Relaxed crystal structures

HfCoSn (P-62c), no spin, relaxed in r2SCAN:
{"group": "P-62c", "cell": {"a": 7.062, "c": 7.113}, "sites": [["Hf", "6h", 0.0083, 0.4009, 0.25], ["Co", "2b", 0, 0, 0.25], ["Co", "4f", "1/3", "2/3", 0.5377], ["Sn", "6g", 0.732, 0, 0]]}

Sc4Co4Ge7 (I4/mmm), relaxed in r2SCAN:
{"group": "I4/mmm", "cell": {"a": 13.185, "c": 5.206}, "sites": [["Sc", "8h", 0.3597, 0.3597, 0], ["Sc", "8i", 0.1961, 0, 0], ["Co", "16k", 0.1478, 0.6478, 0.25], ["Ge", "4e", 0, 0, 0.2501], ["Ge", "8h", 0.2064, 0.2064, 0], ["Ge", "8i", 0.4065, 0, 0], ["Ge", "8j", 0.2096, 0.5, 0]]}

Nb4Co4Si7 (I4/mmm), relaxed in r2SCAN:
{"group": "I4/mmm", "cell": {"a": 12.489, "c": 4.949}, "sites": [["Nb", "8h", 0.3659, 0.3659, 0], ["Nb", "8i", 0.1916, 0, 0], ["Co", "16k", 0.1487, 0.6487, 0.25], ["Si", "4e", 0, 0, 0.2508], ["Si", "8h", 0.2092, 0.2092, 0], ["Si", "8i", 0.4054, 0, 0], ["Si", "8j", 0.2007, 0.5, 0]]}

Hf3Co2Si3 (Cmcm), relaxed in r2SCAN:
{"group": "Cmcm", "cell": {"a": 3.817, "b": 9.865, "c": 12.755}, "sites": [["Hf", "4c", 0, 0.1334, 0.25], ["Hf", "8f", 0, 0.4238, 0.1164], ["Co", "8f", 0, 0.2796, 0.5805], ["Si", "4c", 0, 0.8334, 0.25], ["Si", "8f", 0, 0.1107, 0.0424]]}

Ta3Co3C (Fd-3m), relaxed in PBEsol:
{"group": "Fd-3m", "origin": 2, "cell": {"a": 11.174}, "sites": [["Ta", "48f", 0.4254, 0.125, 0.125], ["Co", "16c", 0, 0, 0], ["Co", "32e", 0.2034, 0.2034, 0.2034], ["C", "16d", 0.5, 0.5, 0.5]]}
